Relaxed point defects in SiMgP2 (Pna21)

Each is one defect in a periodic cell, named by the atoms that it adds and removes. Nearby atoms may have rearranged, and its site needn't be the most stable one. Unless it was free, the lattice is the bulk crystal's, which may come from another functional.

Mg in place of one P atom (Mg17P31Si16, charge +2, atomic moments summing to 0.4 μB), relaxed in r2SCAN:
64
Lattice="-6.5737 -8.0398 6.3486 6.5737 -8.0398 6.3486 -6.5737 8.0398 6.3486" pbc="T T T"
P 0.639 -2.831 2.503
P -2.53 -1.103 2.524
Si -0.36 -0.919 3.241
P -3.704 -3.163 5.451
P -0.412 -0.888 5.485
P -3.996 -6.887 5.716
P 2.539 -6.877 5.689
P -4.014 1.134 5.688
P -0.735 -5.162 5.762
Si -6.182 -6.931 6.259
Si 3.668 -5.039 6.324
Mg -6.084 -2.986 6.293
Mg 0.565 -3.035 6.31
Si -6.155 1.027 6.343
Si -2.875 2.969 6.339
Mg -6.089 5.001 6.295
Si 0.395 -7.013 6.356
Si -2.894 -5.038 6.377
Mg -2.763 -0.998 6.357
Mg -4.728 -7.352 8.608
P 0.229 -7.147 8.628
P 3.566 -4.923 8.58
P -6.276 0.884 8.597
P -2.952 3.142 8.591
P -3.184 -5.074 8.653
P 0.722 -10.866 8.823
P -2.684 -9.207 8.827
P -5.922 -2.831 8.842
P 0.699 -2.759 8.831
P -2.643 -1.262 8.879
P -9.213 -1.195 8.923
Mg -0.627 -4.793 9.307
Si -3.801 -11.083 9.504
Si 2.891 -10.988 9.54
Si -0.464 -9.102 9.456
Mg 2.642 -7.096 9.502
Mg -7.241 -4.903 9.472
Si -7.055 -0.997 9.53
Si -0.496 -0.978 9.532
Mg -3.895 0.931 9.482
Si -3.796 -3.076 9.572
Mg -7.174 3.066 9.557
Mg -2.158 -7.016 10.339
P -0.514 -8.829 11.729
P -3.673 -11.204 11.752
P -10.29 -3.215 11.79
P -3.67 -3.166 11.814
P -6.936 -0.855 11.778
P -0.389 -0.812 11.781
P -0.794 -5.229 11.934
P -0.756 -13.156 12.013
P -7.298 -5.226 11.986
P -4.02 -6.873 12.068
Mg -6.046 -3.071 12.633
Mg -9.301 -1.037 12.587
Si -6.183 -7.053 12.704
Mg -2.747 -0.958 12.686
Mg -2.851 -9.058 12.78
Si -2.912 -5.033 12.761
P -6.288 -7.14 14.955
P -2.962 -4.87 15.006
Mg -3.919 -7.082 15.832
Mg -7.167 -4.94 15.818
Si -3.757 -11.081 15.898

Mg in place of one P atom (Mg17P31Si16, charge +4, atomic moments summing to 0.4 μB), relaxed in r2SCAN:
64
Lattice="-6.5737 -8.0398 6.3486 6.5737 -8.0398 6.3486 -6.5737 8.0398 6.3486" pbc="T T T"
P 0.697 -2.897 2.529
P -2.59 -1.13 2.606
Si -0.409 -1.057 3.173
P -0.062 -0.917 5.391
P -3.608 -3.082 5.571
P -3.987 -6.854 5.692
P -0.719 -5.225 5.733
P 2.552 -6.911 5.807
P -4.026 1.104 5.774
Mg -2.362 -0.912 6.181
Si -6.126 -7.101 6.339
Si 0.406 -7.035 6.443
Si 3.698 -5.081 6.404
Si -2.864 -5.046 6.408
Mg 0.629 -3.149 6.36
Si -6.211 1.089 6.352
Si -2.867 2.958 6.406
Mg -5.964 4.966 6.358
Mg -4.911 -1.323 7.449
P -6.161 -7.26 8.58
P -3.041 -4.917 8.646
P -6.153 0.736 8.639
P -2.995 3.113 8.637
P 0.289 -7.189 8.689
P 3.631 -4.874 8.652
P -2.599 -1.161 8.835
P 0.643 -2.914 8.885
P 0.673 -10.928 9.024
P -2.621 -9.25 8.975
Mg 2.656 -7.059 9.54
Mg -0.647 -5.005 9.536
Si -0.409 -1.053 9.538
Si -3.75 -11.096 9.583
Si 2.884 -11.002 9.614
Si -0.481 -9.061 9.605
Mg -3.863 -7.119 9.593
Mg -7.281 -5.308 9.587
Si -3.618 -3.014 9.577
Mg -7.113 3.06 9.552
Mg -3.786 0.974 9.679
Si -7.463 -0.627 9.77
Mg 0.465 -11.319 11.684
P -3.598 -11.251 11.819
P -10.184 -3.189 11.843
P -3.718 -3.104 11.817
P -0.345 -0.937 11.78
P -0.374 -8.906 11.908
P -7.009 -0.887 11.882
P -0.775 -13.397 12.022
P -3.939 -6.807 12.101
P -7.278 -5.243 12.09
P -0.733 -5.138 12.07
Mg -2.8 -9.013 12.635
Si -6.071 -7.041 12.717
Si -2.87 -4.966 12.761
Mg -6.074 -3.114 12.775
Mg -9.393 -0.967 12.805
Mg -2.688 -0.969 12.754
P -6.197 -7.246 14.952
P -2.914 -4.841 15.018
P -2.717 -9.28 15.183
Mg -7.234 -5.142 15.799
Mg -3.88 -7.01 15.866
Si -3.819 -11.11 15.971

Mg in place of one Si atom (Mg17P32Si15, charge -2), relaxed in r2SCAN:
64
Lattice="-6.5737 -8.0398 6.3486 6.5737 -8.0398 6.3486 -6.5737 8.0398 6.3486" pbc="T T T"
P 0.653 -2.814 2.531
P -2.606 -1.178 2.527
Si -0.468 -0.977 3.277
P -3.61 -3.191 5.425
P -0.436 -0.865 5.521
P -3.748 -6.872 5.669
P 2.653 -6.821 5.725
P -0.577 -5.151 5.695
P -3.98 1.2 5.666
Si 0.504 -7.008 6.339
Si -2.738 -5.067 6.314
Si 3.746 -4.912 6.321
Mg -5.991 -3.07 6.315
Mg 0.553 -3.008 6.346
Mg -2.798 -0.972 6.325
Si -6.121 1.021 6.345
Mg -6.005 4.987 6.325
Mg -6.108 -6.999 6.36
Si -2.846 3.024 6.369
P 0.341 -7.181 8.597
P -2.923 -4.89 8.59
P 3.619 -4.856 8.595
P -6.225 0.854 8.602
P -2.995 3.165 8.616
P -6.254 -7.181 8.806
P 0.693 -2.88 8.843
P -2.655 -1.188 8.843
P 0.684 -10.897 8.856
P -2.591 -9.215 8.859
P -5.907 -2.877 8.868
P -9.176 -1.177 8.865
Si -3.775 -11.021 9.533
Si 2.833 -11.046 9.529
Si -0.444 -9.062 9.52
Mg -3.894 -7.072 9.494
Mg 2.719 -7.064 9.458
Mg -7.182 -5.018 9.544
Mg -0.576 -4.991 9.505
Si -3.749 -3.03 9.517
Si -0.5 -1.093 9.536
Si -7.019 -1.028 9.518
Mg -3.865 0.961 9.542
Mg -7.147 3.06 9.501
P -0.381 -1.018 11.698
P -3.728 -11.115 11.779
P -0.308 -8.902 11.778
P -3.648 -3.179 11.778
P -10.189 -3.132 11.802
P -6.82 -0.864 11.76
P -0.774 -13.05 11.978
P -0.689 -5.202 12.049
P -3.966 -6.886 12.06
P -7.267 -5.191 12.094
Mg -2.678 -9.007 12.674
Si -6.131 -7.045 12.747
Si -2.846 -5.043 12.705
Mg -5.984 -3.066 12.676
Mg -2.65 -0.975 12.656
Mg -9.189 -0.939 12.658
P -6.253 -7.214 14.996
P -2.951 -4.886 14.955
Si -3.745 -11.047 15.889
Mg -3.869 -7.075 15.895
Mg -7.197 -4.993 15.855

Si in place of one Mg atom (Mg15P32Si17, charge +2), relaxed in r2SCAN:
64
Lattice="-6.5737 -8.0398 6.3486 6.5737 -8.0398 6.3486 -6.5737 8.0398 6.3486" pbc="T T T"
P 0.669 -2.839 2.571
Si -0.459 -0.986 3.177
P -3.609 -3.166 5.367
P -0.388 -0.74 5.425
P 2.609 -6.864 5.648
P -3.988 -6.879 5.693
P -0.694 -5.302 5.668
P -3.904 1.221 5.709
Si -6.145 -7.036 6.337
Si -2.848 -5.057 6.332
Mg -5.966 -3.071 6.288
Mg 0.544 -3.034 6.25
Mg -2.735 -0.969 6.342
Si -6.095 1.033 6.325
Si 0.502 -7.085 6.378
Si 3.731 -5.026 6.35
Si -2.82 3.114 6.376
Mg -6.005 4.998 6.379
P -6.248 -7.167 8.592
P 0.371 -7.18 8.606
P -2.945 -4.878 8.603
P 3.602 -4.895 8.604
P -6.247 0.824 8.594
P -2.956 3.193 8.615
P 0.694 -10.898 8.674
P -2.622 -9.201 8.85
P 3.974 -9.21 8.829
P -5.905 -2.884 8.816
P 0.666 -2.842 8.804
P -9.179 -1.183 8.884
P -2.629 -1.187 8.895
Si 2.889 -11.059 9.457
Si -0.477 -9.03 9.459
Mg -3.883 -7.061 9.473
Mg 2.724 -7.087 9.524
Mg -7.177 -4.985 9.455
Mg -0.57 -4.972 9.464
Si -3.789 -3.013 9.496
Si -7.026 -1.085 9.491
Si -0.458 -1.028 9.504
Mg -3.875 0.979 9.45
Mg -7.136 3.023 9.492
Si -3.744 -11.023 9.554
P -0.271 -8.912 11.713
P -3.633 -11.178 11.8
P -3.79 -3.17 11.839
P -10.252 -3.127 11.761
P -6.856 -1.054 11.827
P -0.343 -0.885 11.758
P -0.687 -13.227 12.027
P -3.93 -6.886 12.026
P -0.689 -5.157 12.016
P -7.145 -4.991 12.068
Mg -2.697 -0.929 12.645
Mg -2.634 -9.02 12.677
Si -6.05 -6.971 12.727
Si -2.832 -5.073 12.727
Si -5.933 -3.042 12.679
Mg -9.313 -0.98 12.668
P -6.246 -7.164 14.958
P -2.933 -4.918 14.958
Mg -7.181 -5.005 15.847
Si -3.771 -11.055 15.85
Mg -3.884 -7.092 15.86

P in place of one Si atom (Mg40P81Si39, charge +1), relaxed in r2SCAN:
160
Lattice="0 16.0796 0 6.5737 8.0398 -12.6972 -13.1474 8.0398 -6.3486" pbc="T T T"
P -6.223 16.953 -16.825
P -2.953 19.233 -16.771
P -6.234 24.977 -16.78
P -2.951 27.271 -16.777
P -2.607 14.899 -16.518
P -5.9 21.277 -16.519
P -2.617 22.94 -16.524
P -5.897 29.3 -16.535
Si -3.742 13.066 -15.859
Si -7.041 15.045 -15.901
Si -0.448 15.061 -15.857
Mg -3.839 17.038 -15.878
Mg -0.577 19.13 -15.882
Mg -7.164 19.159 -15.889
Si -3.749 21.113 -15.854
Si -7.042 23.109 -15.861
Si -0.463 23.1 -15.863
Mg -3.873 25.082 -15.882
Mg -7.161 27.159 -15.88
Mg -0.588 27.164 -15.884
P -3.63 12.923 -13.606
P 3.017 12.901 -13.61
P -6.905 15.229 -13.645
P -0.324 15.202 -13.601
P -3.636 20.963 -13.601
P 2.964 20.965 -13.61
P -0.345 23.246 -13.606
P -6.916 23.26 -13.607
P -3.961 17.252 -13.351
P 2.608 17.254 -13.351
P -7.246 18.927 -13.359
P 2.594 25.277 -13.357
P -0.673 10.889 -13.345
P -0.673 18.925 -13.347
P -3.959 25.291 -13.347
P -7.25 26.968 -13.344
Si -2.83 11.047 -12.686
Si 3.726 11.005 -12.667
Mg -5.993 13.032 -12.717
Mg 0.62 13.013 -12.716
Mg -9.271 15.111 -12.723
Mg -2.695 15.106 -12.71
Mg 3.867 15.122 -12.706
Si -6.115 17.094 -12.699
Si 0.456 17.089 -12.686
Si -9.404 19.081 -12.693
Si -2.827 19.089 -12.69
Si 3.742 19.083 -12.684
Mg -5.997 21.072 -12.707
Mg 0.592 21.064 -12.712
Mg -9.277 23.146 -12.715
Mg -2.709 23.15 -12.706
Mg 3.826 23.152 -12.697
Si -6.113 25.133 -12.69
Si 0.438 25.123 -12.685
Si -9.404 27.126 -12.691
P 0.334 8.897 -10.43
P -9.519 11.199 -10.432
P -2.949 11.194 -10.429
P 3.624 11.181 -10.422
P -6.234 16.939 -10.443
P 0.341 16.936 -10.429
P -9.522 19.241 -10.436
P -2.951 19.232 -10.434
P 3.629 19.233 -10.429
P -6.233 24.981 -10.433
P 3.948 6.864 -10.175
P -5.901 13.23 -10.177
P 0.674 13.224 -10.177
P -9.186 14.905 -10.181
P -2.615 14.904 -10.172
P 3.954 14.9 -10.174
P -5.905 21.268 -10.168
P 0.67 21.267 -10.173
P -9.185 22.949 -10.169
P -2.617 22.942 -10.171
Mg -10.444 25.088 -9.577
Mg -3.872 9.005 -9.538
Mg 2.685 9 -9.521
Mg -7.155 11.09 -9.549
Mg -0.588 11.088 -9.534
Si -10.321 13.075 -9.523
Si -3.747 13.07 -9.514
Si 2.822 13.07 -9.511
Si -7.032 15.065 -9.52
Si -0.46 15.061 -9.517
Mg -10.443 17.048 -9.543
Mg -3.872 17.044 -9.536
Mg 2.701 17.043 -9.539
Mg -7.157 19.126 -9.536
Mg -0.588 19.126 -9.542
Si -10.315 21.116 -9.515
Si -3.749 21.109 -9.514
Si 2.82 21.102 -9.513
Si -7.029 23.109 -9.515
Si -0.464 23.101 -9.511
P 2.943 4.883 -7.257
P -0.35 7.178 -7.254
P -10.215 12.928 -7.261
P -3.651 12.917 -7.253
P 2.94 12.916 -7.254
P -6.921 15.216 -7.264
P -0.345 15.214 -7.257
P -10.205 20.952 -7.262
P -3.635 20.959 -7.255
P -6.94 23.253 -7.254
P -10.59 9.202 -6.999
P -3.979 9.212 -6.999
P 2.607 9.208 -6.992
P -7.297 10.858 -7.011
P -0.68 10.892 -6.993
P -3.967 17.245 -6.997
P 2.613 17.249 -6.998
P -10.536 17.251 -7.003
P -7.25 18.925 -6.999
P -0.677 18.933 -7
Mg 0.58 4.994 -6.36
Mg -2.714 7.071 -6.364
Mg -6.019 13.017 -6.37
Mg -9.278 15.118 -6.361
Mg -2.71 15.105 -6.363
Si 0.455 17.095 -6.358
Mg -12.553 21.049 -6.363
Mg -5.996 21.065 -6.359
Si -6.132 9.042 -6.337
P -12.697 9.05 -6.345
Si 0.449 9.052 -6.339
Si -2.838 11.044 -6.342
Si -9.434 11.067 -6.321
Mg 0.577 13.03 -6.349
Mg -12.558 13.052 -6.35
Si -12.687 17.093 -6.338
Si -6.122 17.087 -6.341
Si -9.401 19.079 -6.336
Si -2.834 19.081 -6.347
Mg -9.287 23.117 -6.349
P -6.24 8.899 -4.082
P 0.341 8.898 -4.082
P -2.947 11.195 -4.085
P -6.246 16.936 -4.084
P 0.344 16.952 -4.093
P -2.944 19.231 -4.087
P -5.894 5.182 -3.814
P 0.668 5.191 -3.812
P -2.617 6.868 -3.823
P -5.897 13.229 -3.829
P 0.664 13.236 -3.789
P -2.61 14.914 -3.808
Mg -0.582 3.052 -3.219
Si -3.734 5.026 -3.172
Si -0.464 7.03 -3.162
Mg -3.875 9.009 -3.19
Mg -0.592 11.079 -3.187
Si -3.743 13.067 -3.168
Si -0.453 15.09 -3.181
Mg -3.886 17.051 -3.204
P -0.35 7.181 -0.906
P -0.349 15.262 -0.878
P -0.658 2.809 -0.644
P -0.68 10.886 -0.649
